Relaxed structures: I4/mmm In(101) on Pm-3m BaMoO3(111)

3 cells of In(101) on 1 of BaMoO3(111), with [13-1] along [10-1]; the film is strained by −0.5% and −1.1% in the plane and +1.5% along its normal. The learned potential PET-MAD placed the film on the substrate, for up to three pairs of terminations. DFT then relaxed up to 6 Å on each side of the interface, with the rest of the substrate held and the rest of the film rigid, and the same atoms of each slab alone.

The interface (5 Ba, 15 In, 5 Mo and 15 O atoms), relaxed in r2SCAN+rVV10:
40
Lattice="5.6992 0 0 -2.8496 4.9356 0 0 0 38.4" pbc="T T F"
Ba 2.849 1.648 7.578
O 0 1.573 7.725
O -1.491 4.151 7.732
O 1.487 4.15 7.729
Mo 5.696 0.003 8.603
Ba -0.002 3.291 9.84
O 1.439 0.832 9.94
O 4.26 0.833 9.938
O 2.847 3.273 9.94
Mo 2.849 1.647 11.103
Ba 0 0 12.234
O 2.85 0 12.234
O -1.425 2.468 12.234
O 1.425 2.468 12.234
Mo -0.003 3.292 13.372
Ba 2.853 1.643 14.548
O -1.418 4.103 14.547
O 0.01 1.647 14.551
O 1.421 4.109 14.552
Mo 2.845 4.934 15.79
O 1.436 0.794 16.841
O 4.278 0.849 16.815
Ba 0 3.287 16.839
O 2.833 3.302 16.848
Mo 2.834 1.654 17.962
In 0.939 1.635 20.098
In -1.869 3.334 20.068
In 1.013 4.922 20.062
In 0.051 0.042 22.677
In 0.031 3.364 22.689
In 2.889 1.687 22.785
In 0.159 0.064 25.747
In 3.009 1.709 25.747
In 0.16 3.354 25.747
In 2.072 0.037 28.425
In -0.778 1.682 28.425
In 2.072 3.328 28.425
In 3.984 0.03 31.154
In 1.134 1.675 31.154
In -1.715 3.32 31.154

The slab of Pm-3m BaMoO3(111) alone (5 Ba, 5 Mo and 15 O atoms), relaxed in r2SCAN+rVV10:
25
Lattice="5.6992 0 0 -2.8496 4.9356 0 0 0 24" pbc="T T F"
Ba 2.849 1.648 6.948
O 0 1.573 7.095
O -1.491 4.151 7.102
O 1.487 4.15 7.099
Mo 5.696 0.003 7.973
Ba -0.002 3.291 9.21
O 1.439 0.832 9.309
O 4.26 0.833 9.308
O 2.847 3.273 9.31
Mo 2.849 1.647 10.473
Ba 0 0 11.604
O 2.85 0 11.604
O -1.425 2.468 11.604
O 1.425 2.468 11.604
Mo -0.004 3.293 12.751
Ba 2.845 1.648 13.826
O -0.005 1.669 13.975
O -1.405 4.101 13.98
O 1.402 4.105 13.975
Mo 5.692 0.004 15.153
Ba -0.011 3.297 16.151
O 1.339 0.794 16.42
O 4.327 0.792 16.414
O 2.831 3.379 16.42
Mo 2.839 1.651 17.038

The strained slab of I4/mmm In(101) alone (15 In atoms), relaxed in r2SCAN+rVV10:
15
Lattice="5.6992 0 0 -2.8496 4.9356 0 0 0 24" pbc="T T F"
In 0.149 1.602 6.397
In 2.999 3.247 6.396
In 0.15 4.893 6.395
In 2.03 1.567 9.213
In -0.82 3.212 9.213
In 2.029 4.857 9.213
In 1.121 0.007 11.984
In 3.971 1.652 11.984
In 1.121 3.297 11.984
In 0.184 1.626 14.661
In 3.034 3.271 14.661
In 0.184 4.916 14.661
In 2.096 1.618 17.391
In -0.753 3.264 17.391
In 2.096 4.909 17.391

The interface (5 Ba, 15 In, 5 Mo and 15 O atoms), relaxed in r2SCAN+rVV10:
40
Lattice="5.6992 0 0 -2.8496 4.9356 0 0 0 38.4" pbc="T T F"
Mo 0 0.009 7.046
O 1.504 0.875 7.667
O 4.192 0.875 7.657
O 2.852 3.211 7.672
Ba -0.001 3.296 7.972
Mo 2.847 1.65 8.925
O -1.415 2.474 10.128
O 1.415 2.476 10.13
O 0.001 4.927 10.127
Ba 5.698 0.001 10.252
Mo -0.001 3.291 11.338
O -0.003 1.648 12.473
Ba 2.845 1.648 12.524
O -1.428 4.116 12.472
O 1.422 4.117 12.472
Mo 5.697 0.001 13.621
O 1.413 0.813 14.77
O 4.283 0.814 14.765
O 2.849 3.302 14.763
Ba -0.001 3.294 14.92
Mo 2.849 1.65 16.112
O 2.85 0.085 16.999
O 1.492 2.432 16.978
O 4.207 2.433 16.978
Ba 0.001 0.002 17.287
In 0.005 4.897 20.283
In -0.04 1.677 20.592
In 2.823 3.18 20.591
In 1.916 1.524 23.274
In -0.933 3.219 23.315
In 1.885 4.84 23.287
In 1.022 0.13 26.069
In 3.872 1.776 26.069
In 1.022 3.421 26.069
In 2.935 0.104 28.746
In 0.085 1.749 28.746
In 2.935 3.394 28.746
In 4.847 0.097 31.476
In 1.997 1.742 31.476
In -0.853 3.387 31.476

The slab of Pm-3m BaMoO3(111) alone (5 Ba, 5 Mo and 15 O atoms), relaxed in r2SCAN+rVV10:
25
Lattice="5.6992 0 0 -2.8496 4.9356 0 0 0 24" pbc="T T F"
Mo 0 0.009 6.939
O 4.192 0.875 7.549
O 1.504 0.875 7.56
O 2.852 3.211 7.565
Ba -0.001 3.296 7.865
Mo 2.847 1.65 8.818
O -1.415 2.474 10.021
O 1.415 2.476 10.023
O 0.001 4.927 10.02
Ba 5.698 0.001 10.145
Mo -0.001 3.291 11.231
Ba 2.844 1.649 12.414
O -0.004 1.651 12.367
O -1.428 4.115 12.369
O 1.419 4.115 12.367
Mo 5.695 0.003 13.505
O 1.41 0.82 14.682
O 4.282 0.819 14.678
O 2.845 3.305 14.682
Ba -0.004 3.293 14.805
Mo 2.845 1.648 15.999
O 2.849 0.08 16.895
O 1.49 2.43 16.897
O 4.205 2.428 16.895
Ba 5.695 0.002 17.049
